Relaxed point defects in LuAlO3 (Pnma)

Each is one defect in a periodic cell, named by the atoms that it adds and removes. Nearby atoms may have rearranged, and its site needn't be the most stable one. Unless it was free, the lattice is the bulk crystal's, which may come from another functional.

One interstitial S atom (Al16Lu16O48S, charge +5, atomic moments summing to 0.7 μB), loosely relaxed in r2SCAN:
81
Lattice="0 0 10.188 -5.3296 -7.3072 5.094 5.3296 -7.3072 5.094" pbc="T T T"
Lu -0.287 -1.718 2.512
O 1.09 -3.082 3.533
O -0.286 -5.594 4.383
O -1.604 -3.112 4.365
Al 0.944 -4.433 4.567
Lu -2.465 -5.628 5.095
Al -5.235 -7.243 5.16
Lu 3.237 -5.565 5.387
S -0.863 -3.009 5.684
O 0.129 -1.787 5.78
O 1.592 -6.961 6.08
O 1.674 -4.122 6.082
O -3.772 -6.97 6.21
O -1.086 -6.937 6.581
O -1.153 -4.275 6.583
O 4.309 -6.997 6.669
O -2.552 -9.099 7.156
O 2.799 -9.107 7.284
Al -2.68 -10.889 7.629
Al 2.648 -3.651 7.646
Lu -0.391 -9.121 7.676
Al -2.674 -7.292 7.654
Al 2.672 -7.292 7.652
Lu 0.355 -5.579 7.65
O 2.547 -5.494 8.069
Lu -0.266 -1.628 8.064
O -2.824 -5.488 8.158
O 0.992 -7.568 8.642
O 1.02 -3.361 8.61
O 1.083 -10.551 8.659
O -4.292 -7.648 8.756
O -1.619 -7.647 9.133
O -1.629 -3.2 9.07
O -1.586 -10.583 9.173
O 3.725 -7.616 9.226
O -0.061 -12.766 9.733
O -0.225 -5.462 9.811
Lu 2.1 -8.938 9.956
Lu -2.96 -9.08 10.105
Al 0.009 -10.933 10.206
Al -0.142 -7.311 10.166
Lu 2.965 -5.432 10.23
Al -0.045 -3.634 10.154
Lu -2.459 -5.491 10.28
O 0.127 -1.794 10.52
O 0.076 -9.099 10.676
O 1.587 -11.339 11.222
O 1.54 -4.007 11.229
O -3.847 -6.944 11.266
O 1.578 -6.94 11.255
O -1.052 -11.3 11.746
O 3.378 -9.515 11.694
O -1.203 -7.007 11.655
O -1.135 -3.874 11.721
O 4.147 -6.85 11.821
O -2.622 -9.154 12.266
Lu 0.147 -5.522 12.363
Lu 0.329 -12.758 12.723
Al -2.701 -7.315 12.725
Al 2.575 -11.04 12.778
Lu -0.405 -9.157 12.821
Al 2.596 -7.027 12.868
O -2.776 -5.39 13.142
O 2.193 -5.319 13.548
O 1.069 -10.571 13.721
O 1.131 -7.781 13.705
O -4.174 -7.522 13.851
O -1.613 -7.699 14.226
O -1.625 -10.629 14.263
O 3.697 -7.582 14.284
O -0.159 -12.731 14.85
Lu -2.95 -9.162 15.221
Lu 2.281 -9.103 15.244
Al -0.033 -7.344 15.237
Al -0.057 -14.49 15.309
Al -0.049 -10.927 15.278
O 0.091 -9.133 15.734
O 1.534 -11.254 16.26
O -1.144 -11.307 16.832
Al 2.555 -10.918 17.714
Lu 0.318 -12.719 17.759

One interstitial Na atom (Al16Lu16NaO48, charge +1), loosely relaxed in r2SCAN:
81
Lattice="0 0 10.188 -5.3296 -7.3072 5.094 5.3296 -7.3072 5.094" pbc="T T T"
Lu -0.326 -1.835 2.626
O 1.099 -3.254 3.589
O -1.548 -3.352 4.124
Na -3.928 -5.472 4.537
O 0.074 -5.482 4.661
Lu 2.804 -5.482 5.14
Al 0.088 -3.589 5.116
Lu -1.922 -5.482 5.4
O 0.17 -1.803 5.594
O -3.722 -6.908 6.105
O 1.616 -7.008 6.165
O 1.614 -3.948 6.166
O 4.249 -6.971 6.646
O -0.988 -6.956 6.669
O -0.988 -4.002 6.669
O -2.514 -9.097 7.13
O 2.804 -9.175 7.227
Al -2.687 -10.925 7.637
Lu -0.338 -9.13 7.73
Al -2.685 -7.311 7.658
Al 2.686 -7.328 7.671
Lu 0.402 -5.482 7.653
Lu -0.338 -1.824 7.733
O -2.793 -5.48 8.104
O 2.541 -5.48 8.153
O 1.038 -10.692 8.68
O 1.08 -7.675 8.683
O -4.267 -7.65 8.659
O 1.08 -3.286 8.682
O -1.637 -10.515 9.152
O 3.742 -7.706 9.18
O -1.591 -7.638 9.177
O -1.591 -3.323 9.176
O -0.491 -12.788 9.616
O -0.123 -5.48 9.75
Lu 2.312 -9.191 10.099
Al -0.16 -10.912 10.189
Lu -2.978 -9.062 10.157
Al 0.01 -7.32 10.202
Al 5.301 -7.323 10.172
Al 0.01 -3.64 10.201
Lu -2.317 -5.482 10.262
Lu 2.958 -5.48 10.305
O 0.124 -9.146 10.664
O 0.125 -1.813 10.663
O 1.605 -11.359 11.202
O 1.575 -6.971 11.223
O -3.741 -6.939 11.202
O 1.573 -3.989 11.224
O -1.084 -11.294 11.739
O -1.062 -6.98 11.712
O 4.225 -6.965 11.707
O -1.063 -3.98 11.71
O 2.817 -9.17 12.224
O -2.526 -9.091 12.322
Lu 0.307 -5.48 12.634
Lu 0.314 -12.787 12.683
Al 2.645 -10.957 12.75
Al -2.641 -7.268 12.747
Al 2.643 -7.342 12.732
Al -2.641 -3.69 12.746
Al -2.644 -10.938 12.766
Lu -0.325 -9.123 12.819
O -2.674 -5.48 13.162
O 2.479 -5.479 13.17
O 1.065 -10.618 13.756
O 1.099 -7.705 13.776
O -4.291 -7.575 13.772
O 3.692 -7.753 14.247
O -1.587 -10.562 14.275
O -1.547 -7.608 14.315
O -0.169 -12.788 14.847
Lu -3.019 -9.077 15.193
Al -0.028 -10.945 15.267
Lu 2.351 -9.201 15.252
Al 0.092 -7.374 15.306
Al 5.172 -7.353 15.281
O 0.17 -9.158 15.783
O 1.588 -11.33 16.298
O -1.105 -11.302 16.802
Lu 0.267 -12.791 17.567

One interstitial Na atom (Al16Lu16NaO48, charge -1), loosely relaxed in r2SCAN:
81
Lattice="0 0 10.188 -5.3296 -7.3072 5.094 5.3296 -7.3072 5.094" pbc="T T T"
Lu -0.18 -1.713 2.555
O 1.168 -3.286 3.562
O -1.345 -3.103 3.832
O -0.239 -5.455 4.638
Na -2.608 -6.703 5.015
Lu -2.562 -4.365 5.046
Al 0.09 -3.634 5.049
Lu 3.025 -5.481 5.161
O 0.168 -1.832 5.62
O 1.558 -6.925 6.078
O 1.579 -4.038 6.089
O -4.004 -7.151 6.397
O 4.161 -6.919 6.517
O -1.098 -3.919 6.637
O -1.078 -7.063 6.652
O -2.495 -9.183 7.15
O 2.868 -9.107 7.079
Lu 0.278 -5.506 7.473
Al 2.662 -7.303 7.575
Al 2.654 -3.697 7.614
Al -2.65 -7.323 7.685
Lu -0.295 -9.15 7.756
Lu -0.36 -1.841 7.751
O 2.487 -5.501 8.099
O -2.82 -5.504 8.168
O 1.122 -7.671 8.63
O 1.075 -3.332 8.624
O 1.164 -10.694 8.672
O -4.121 -7.722 8.822
O 3.948 -7.542 8.996
O -1.538 -10.622 9.168
O -1.545 -7.709 9.18
O -1.597 -3.309 9.17
O -0.152 -5.515 9.632
O -0.076 -12.798 9.705
Lu -2.943 -9.172 10.116
Al -0.017 -3.716 10.144
Al -0.012 -10.934 10.231
Lu 2.529 -8.825 10.153
Al -5.246 -7.317 10.231
Al 0.028 -7.312 10.173
Lu 3.033 -5.526 10.236
Al -0.013 -0.029 10.193
Lu -2.326 -5.529 10.284
O 0.203 -9.128 10.627
O 0.118 -1.896 10.575
O 1.619 -4.031 11.168
O -3.715 -6.97 11.288
O 1.553 -6.889 11.26
O 1.289 -11.378 11.54
O -1.053 -4.091 11.624
O -1.153 -11.361 11.693
O -1.051 -6.974 11.692
O 4.242 -6.993 11.691
O -2.486 -9.19 12.237
O 2.758 -9.103 12.365
Al -2.564 -3.594 12.597
Lu 0.241 -12.883 12.724
Al -2.586 -7.37 12.717
Lu 0.294 -5.487 12.704
Al 2.599 -10.961 12.837
Lu -0.247 -9.209 12.77
Al 2.652 -7.277 12.762
O -2.71 -5.484 13.197
O 2.516 -5.476 13.22
O -4.158 -7.697 13.828
O 1.076 -7.641 13.773
O 1.092 -10.564 13.882
O -1.452 -7.935 14.155
O 3.771 -7.635 14.236
O -1.571 -10.724 14.26
O -0.058 -12.795 14.9
Lu -2.995 -9.349 15.191
Lu 2.329 -9.096 15.162
Al 0.033 -10.968 15.338
Al -0.028 -7.322 15.278
O 0.184 -9.157 15.825
O 1.632 -11.33 16.312
O -1.045 -11.352 16.834
Lu 0.425 -12.784 17.762
Al -2.625 -10.99 17.823

One interstitial Na atom (Al16Lu16NaO48, charge -3), loosely relaxed in r2SCAN:
81
Lattice="0 0 10.188 -5.3296 -7.3072 5.094 5.3296 -7.3072 5.094" pbc="T T T"
Al -2.622 -3.603 2.596
Lu -0.211 -1.934 2.62
O 1.151 -3.353 3.615
O -1.41 -3.435 3.976
O -0.128 -5.534 4.644
Al 0.056 -7.291 5.122
Al 0.101 -3.79 5.143
Lu -2.286 -5.478 5.212
Lu 3.13 -5.375 5.201
O 0.179 -1.847 5.627
O 1.822 -6.944 5.753
O -3.696 -6.952 6.105
O 1.676 -3.948 6.076
O 4.419 -6.926 6.541
O -1.056 -4.001 6.643
O -1.07 -7.003 6.688
O 3.125 -9.202 6.946
O -2.617 -9.139 7.19
Al 2.891 -7.354 7.359
Al 2.668 -3.682 7.616
Al -2.637 -10.995 7.666
Lu -0.409 -9.118 7.691
O 1.294 -7.937 7.721
Al -2.732 -7.297 7.664
Al -2.657 -3.668 7.678
O 2.73 -5.503 7.838
Lu -0.296 -1.904 7.837
Lu 0.531 -5.898 7.933
O -2.857 -5.47 8.133
O -4.338 -7.652 8.646
O 1.13 -10.453 8.708
O 1.111 -3.436 8.713
O 3.784 -7.679 9.086
O -1.554 -10.568 9.198
O -1.6 -3.286 9.22
O -1.943 -7.581 9.298
O -0.051 -12.736 9.685
Lu 1.715 -8.315 9.734
O -0.43 -5.42 9.819
Lu 2.875 -5.551 10.11
Al 0.126 -10.882 10.233
Lu -3.023 -9.198 10.185
Al 5.312 -7.314 10.192
Al -0.433 -7.236 10.207
Al -0.047 -3.698 10.24
Lu -2.519 -5.398 10.293
Na 3.429 -9.589 10.626
O 0.218 -1.865 10.633
O 0.012 -9.14 10.849
O 1.584 -4.051 11.248
O 1.62 -11.356 11.266
O -3.805 -6.932 11.278
O 1.619 -6.865 11.403
O -1.003 -11.276 11.729
O 4.244 -6.985 11.696
O -1.183 -6.921 11.815
O -1.067 -4.08 11.75
O -2.561 -9.14 12.334
O 2.798 -9.132 12.508
Lu 0.315 -12.755 12.702
Lu 0.366 -5.521 12.672
Al -2.705 -7.282 12.795
Al 2.711 -7.294 12.783
Lu -0.361 -9.145 12.906
O -2.899 -5.457 13.274
O 2.599 -5.471 13.291
O 1.016 -7.661 13.717
O 1.054 -10.652 13.804
O -4.228 -7.71 13.784
O -1.61 -10.656 14.273
O 3.854 -7.657 14.252
O -1.625 -7.643 14.318
O -0.122 -12.782 14.859
Lu 2.311 -9.089 15.11
Lu -2.97 -9.178 15.223
Al -0.043 -10.959 15.326
Al -5.251 -7.292 15.263
O 0.107 -9.125 15.689
O 1.536 -11.258 16.387
O -1.057 -11.236 16.872
Lu 0.279 -12.769 17.734

One interstitial Na atom (Al16Lu16NaO48, charge -2, atomic moments summing to 0.7 μB), loosely relaxed in r2SCAN:
81
Lattice="0 0 10.188 -5.3296 -7.3072 5.094 5.3296 -7.3072 5.094" pbc="T T T"
Al 2.685 -3.68 2.566
Al -2.625 -3.606 2.595
Lu -0.235 -1.923 2.631
O 1.153 -3.344 3.61
O -1.415 -3.435 3.981
O -0.122 -5.534 4.633
Al -5.257 -7.286 5.086
Al 0.056 -7.295 5.1
Al 0.113 -3.79 5.128
Al -0.008 -0.011 5.098
Lu -2.291 -5.478 5.197
Lu 3.122 -5.389 5.166
O 0.197 -1.851 5.628
O 1.81 -6.945 5.764
O -3.702 -6.943 6.113
O 1.671 -3.98 6.087
O 4.395 -6.91 6.553
O -1.065 -6.987 6.67
O -1.032 -4.033 6.654
O 3.081 -9.19 6.969
O -2.596 -9.135 7.18
Al 2.861 -7.342 7.356
Al 2.665 -3.693 7.627
Lu -0.41 -9.13 7.67
Al -2.73 -7.301 7.663
Al -2.654 -3.672 7.684
O 1.255 -7.856 7.777
Lu 0.439 -5.797 7.849
Lu -0.285 -1.887 7.838
O 2.65 -5.519 7.936
O -2.836 -5.474 8.145
O -4.331 -7.654 8.649
O 1.122 -10.443 8.711
O 1.099 -3.413 8.708
O 3.755 -7.667 9.107
O -1.554 -10.58 9.184
O -1.593 -3.295 9.221
O -1.888 -7.596 9.27
O -0.049 -12.736 9.688
Lu 1.707 -8.387 9.736
O -0.375 -5.421 9.822
Al 0.107 -10.905 10.236
Lu -3.004 -9.195 10.185
Al -0.407 -7.237 10.231
Lu 2.931 -5.529 10.165
Al -0.04 -3.681 10.243
Lu -2.487 -5.395 10.307
Na 3.47 -9.591 10.648
O 0.207 -1.851 10.646
O -0.005 -9.162 10.848
O 1.588 -4.042 11.239
O 1.626 -11.349 11.264
O -3.792 -6.934 11.267
O 1.619 -6.874 11.367
O -1.028 -11.311 11.737
O 4.246 -6.982 11.693
O -1.068 -4.068 11.747
O -1.181 -6.914 11.812
O -2.559 -9.147 12.334
O 2.806 -9.137 12.508
Lu 0.335 -12.76 12.696
Lu 0.366 -5.515 12.666
Al -2.702 -7.288 12.792
Al 2.704 -7.301 12.771
Lu -0.365 -9.158 12.913
O -2.893 -5.456 13.265
O 2.589 -5.474 13.264
O 1.022 -7.665 13.704
O 1.058 -10.655 13.802
O -4.228 -7.698 13.788
O -1.609 -10.659 14.281
O -1.619 -7.649 14.313
O 3.848 -7.643 14.253
O -0.131 -12.786 14.852
Lu 2.325 -9.089 15.104
Lu -2.977 -9.173 15.217
Al -0.023 -10.962 15.319
O 0.121 -9.127 15.697
O 1.535 -11.271 16.386
O -1.071 -11.264 16.846
Lu 0.29 -12.782 17.735

One interstitial Na atom (Al16Lu16NaO48, atomic moments summing to 0.9 μB), loosely relaxed in r2SCAN:
81
Lattice="0 0 10.188 -5.3296 -7.3072 5.094 5.3296 -7.3072 5.094" pbc="T T T"
Al 2.636 -3.651 2.554
Lu -0.337 -1.84 2.624
O 1.076 -3.279 3.58
O -1.571 -3.339 4.096
Na -3.721 -5.48 4.462
O -0.019 -5.48 4.676
Al 0.048 -3.594 5.103
Lu 2.889 -5.48 5.181
O 0.149 -1.796 5.557
Lu -1.867 -5.481 5.772
O 1.61 -7.006 6.135
O -3.727 -6.928 6.134
O 1.608 -3.954 6.136
O 4.247 -6.955 6.635
O -0.981 -7.183 6.735
O -0.982 -3.777 6.733
O -2.558 -9.157 7.166
O 2.803 -9.153 7.202
Lu -0.343 -9.151 7.72
Al -2.699 -7.381 7.693
Al 2.664 -7.318 7.664
Lu 0.336 -5.48 7.653
Lu -0.343 -1.809 7.72
O -2.718 -5.48 8.075
O 2.542 -5.48 8.12
O -4.279 -7.647 8.641
O 1.066 -10.69 8.672
O 1.087 -7.694 8.698
O 1.087 -3.266 8.699
O -1.619 -10.56 9.162
O -1.612 -7.676 9.206
O 3.733 -7.686 9.172
O -1.612 -3.284 9.204
O -0.361 -12.787 9.646
O -0.164 -5.48 9.763
Lu 2.332 -9.188 10.11
Al -0.1 -10.936 10.191
Lu -3.003 -9.113 10.157
Al 0.005 -7.325 10.2
Al 5.305 -7.324 10.156
Al 0.005 -3.635 10.2
Lu -2.323 -5.479 10.331
Lu 2.956 -5.48 10.269
O 0.144 -9.155 10.665
O 0.144 -1.805 10.665
O 1.603 -11.34 11.228
O -3.762 -6.996 11.155
O 1.572 -6.943 11.222
O 1.572 -4.016 11.223
O -1.083 -11.313 11.728
O -1.044 -7.002 11.721
O 4.221 -6.959 11.698
O -1.045 -3.958 11.719
O -2.527 -9.113 12.298
O 2.771 -9.11 12.261
Lu 0.348 -12.787 12.657
Al -2.647 -7.289 12.729
Al 2.635 -7.308 12.742
Lu 0.3 -5.479 12.672
Al -2.648 -3.67 12.729
Al -2.666 -10.949 12.758
Al 2.631 -10.886 12.786
Lu -0.338 -9.119 12.812
O -2.759 -5.48 12.881
O 2.485 -5.48 13.213
O 1.051 -10.62 13.735
O 1.074 -7.679 13.767
O -4.265 -7.577 13.764
O -1.596 -10.582 14.265
O 3.71 -7.707 14.256
O -1.572 -7.621 14.286
O -0.161 -12.787 14.823
Lu 2.326 -9.154 15.25
Lu -2.999 -9.08 15.203
Al -0.025 -10.944 15.25
Al 0.049 -7.365 15.291
Al 5.229 -7.331 15.285
O 0.148 -9.163 15.744
O 1.566 -11.271 16.25
O -1.109 -11.309 16.79
Lu 0.279 -12.787 17.563
